Relaxed structures: Pm-3m RuAl(100) on Im-3m Nb(100)

5 cells of RuAl(100) on 4 of Nb(100), with [02-1] along [001]; the film is strained by −1.1% and −1.1% in the plane and +1.2% along its normal. The learned potential PET-MAD placed the film on the substrate, for up to three pairs of terminations. DFT then relaxed up to 6 Å on each side of the interface, with the rest of the substrate held and the rest of the film rigid, and the same atoms of each slab alone.

The interface (20 Al, 28 Nb and 20 Ru atoms), relaxed in r2SCAN+rVV10:
68
Lattice="6.5885 0 0 0 6.5885 0 0 0 35.84" pbc="T T F"
Nb 3.291 3.288 7.007
Nb 6.585 3.288 7.007
Nb 3.291 6.582 7.007
Nb 6.585 6.582 7.007
Nb 1.646 1.645 8.472
Nb 4.94 1.645 8.472
Nb 1.646 4.939 8.472
Nb 4.94 4.939 8.472
Nb 0.001 0.001 10.132
Nb 3.295 0.001 10.132
Nb 0.001 3.295 10.132
Nb 3.295 3.295 10.132
Nb 1.647 1.647 11.796
Nb 4.941 1.647 11.796
Nb 1.647 4.941 11.796
Nb 4.941 4.941 11.796
Nb 6.567 0.052 13.425
Nb 3.315 3.246 13.426
Nb 0.049 3.317 13.426
Nb 3.244 6.569 13.426
Nb 4.94 1.652 14.917
Nb 1.647 4.946 14.917
Nb 4.94 4.946 15.061
Nb 1.646 1.652 15.168
Nb 6.044 0.28 16.869
Nb 3.836 3.027 16.869
Nb 0.272 3.844 16.869
Nb 3.018 6.052 16.869
Ru 4.939 4.949 18.343
Ru 3.636 1.053 18.528
Ru 6.242 2.256 18.529
Ru 2.246 3.646 18.528
Ru 1.044 6.252 18.529
Al 5.585 0.308 20.086
Al 1.645 1.655 20.099
Al 4.293 3.002 20.086
Al 0.298 4.303 20.086
Al 2.992 5.595 20.086
Ru 4.939 4.949 21.536
Ru 3.621 0.996 21.552
Ru 6.256 2.314 21.552
Ru 2.304 3.631 21.552
Ru 0.986 6.267 21.552
Al 5.597 0.337 23.06
Al 1.645 1.655 23.057
Al 4.281 2.973 23.06
Al 0.327 4.291 23.06
Al 2.962 5.607 23.06
Ru 3.621 0.996 24.561
Ru 6.257 2.314 24.561
Ru 2.304 3.631 24.561
Ru 4.939 4.949 24.561
Ru 0.986 6.267 24.561
Al 5.597 0.337 26.028
Al 1.644 1.655 26.028
Al 4.279 2.973 26.028
Al 0.326 4.29 26.028
Al 2.962 5.608 26.028
Ru 3.62 0.996 27.583
Ru 6.255 2.313 27.583
Ru 2.302 3.631 27.583
Ru 4.938 4.949 27.583
Ru 0.985 6.266 27.583
Al 5.596 0.34 28.878
Al 1.643 1.657 28.878
Al 4.279 2.975 28.878
Al 0.326 4.293 28.878
Al 2.961 5.61 28.878

The strained slab of Pm-3m RuAl(100) alone (20 Al and 20 Ru atoms), relaxed in r2SCAN+rVV10:
40
Lattice="6.5885 0 0 0 6.5885 0 0 0 24" pbc="T T F"
Ru 3.565 1.31 6.875
Ru 5.999 2.307 6.857
Ru 2.552 3.725 6.919
Ru 4.95 4.743 6.895
Ru 1.008 6.083 6.9
Al 5.576 0.291 8.293
Al 1.543 1.645 8.276
Al 3.016 5.716 8.339
Al 0.345 4.216 8.356
Al 4.314 2.981 8.524
Ru 3.596 1.01 9.827
Ru 6.271 2.28 9.843
Ru 2.304 3.647 9.809
Ru 4.953 4.971 9.841
Ru 0.98 6.25 9.791
Al 5.594 0.337 11.334
Al 1.645 1.65 11.33
Al 4.28 2.978 11.338
Al 0.33 4.286 11.33
Al 2.954 5.611 11.327
Ru 3.62 0.996 12.817
Ru 6.255 2.314 12.817
Ru 2.302 3.631 12.817
Ru 4.938 4.949 12.817
Ru 0.984 6.267 12.817
Al 5.596 0.337 14.284
Al 1.643 1.655 14.284
Al 4.278 2.973 14.284
Al 0.325 4.29 14.284
Al 2.96 5.608 14.284
Ru 3.619 0.996 15.838
Ru 6.254 2.313 15.838
Ru 2.301 3.631 15.838
Ru 4.936 4.949 15.838
Ru 0.983 6.266 15.838
Al 5.595 0.339 17.133
Al 1.642 1.657 17.133
Al 4.277 2.975 17.133
Al 0.324 4.293 17.133
Al 2.959 5.61 17.133
